Relaxed crystal structures

Li2MgZrO4 (P2/c), relaxed in r2SCAN+rVV10:
{"group": "P2/c", "cell": {"a": 5.148, "b": 6.168, "c": 5.313, "beta": 109.23}, "sites": [["Zr", "2e", 0, 0.1403, 0.25], ["Mg", "2e", 0, 0.6227, 0.25], ["Li", "2f", 0.5, 0.8559, 0.25], ["Li", "2f", 0.5, 0.4085, 0.25], ["O", "4g", 0.7709, 0.1211, 0.5109], ["O", "4g", 0.7654, 0.6245, 0.5062]]}

K2ZrO3 (Cmcm), relaxed in r2SCAN+rVV10:
{"group": "Cmcm", "cell": {"a": 10.31, "b": 7.025, "c": 5.844}, "sites": [["Zr", "4c", 0, 0.0926, 0.25], ["K", "8g", 0.335, 0.1435, 0.25], ["O", "8e", 0.1308, 0, 0], ["O", "4c", 0, 0.3627, 0.25]]}

Rb3BiZrO6 (C2), relaxed in r2SCAN+rVV10:
{"group": "C2", "cell": {"a": 5.859, "b": 10.412, "c": 6.775, "beta": 102.41}, "sites": [["Zr", "2a", 0, 0.167, 0], ["Bi", "2a", 0, 0.8386, 0], ["Rb", "2a", 0, 0.5021, 0], ["Rb", "2b", 0, 0.3473, 0.5], ["Rb", "2b", 0, 0.6592, 0.5], ["O", "4c", 0.1318, 0.0025, 0.182], ["O", "4c", 0.2459, 0.2923, 0.1793], ["O", "4c", 0.2492, 0.7113, 0.179]]}

CsKZrO3 (C2/m), relaxed in r2SCAN+rVV10:
{"group": "C2/m", "cell": {"a": 5.949, "b": 10.307, "c": 6.872, "beta": 104.44}, "sites": [["Zr", "4g", 0, 0.1656, 0], ["K", "2b", 0, 0.5, 0], ["K", "2c", 0, 0, 0.5], ["Cs", "4h", 0, 0.3393, 0.5], ["O", "4i", 0.1452, 0, 0.1772], ["O", "8j", 0.2506, 0.3014, 0.1729]]}

RbKZrO3 (C2/c), relaxed in r2SCAN+rVV10:
{"group": "C2/c", "cell": {"a": 6.33, "b": 12.411, "c": 5.859, "beta": 98.4}, "sites": [["Zr", "4e", 0, 0.0526, 0.25], ["O", "4e", 0, 0.2079, 0.25], ["K", "4e", 0, 0.4148, 0.25], ["Rb", "4e", 0, 0.7433, 0.25], ["O", "8f", 0.2041, 0.0271, -0.0023]]}

RbKZrO3 (Cc), relaxed in r2SCAN+rVV10:
{"group": "Cc", "cell": {"a": 10.544, "b": 7.154, "c": 5.857, "beta": 89.41}, "sites": [["Zr", "4a", 0, 0.0899, 0.25], ["O", "4a", 0.9928, 0.3525, 0.3062], ["O", "4a", 0.1289, 0.0097, -0.0074], ["O", "4a", 0.8749, 0.0288, -0.018], ["K", "4a", 0.3359, 0.1343, 0.2198], ["Rb", "4a", 0.6616, 0.1431, 0.2303]]}
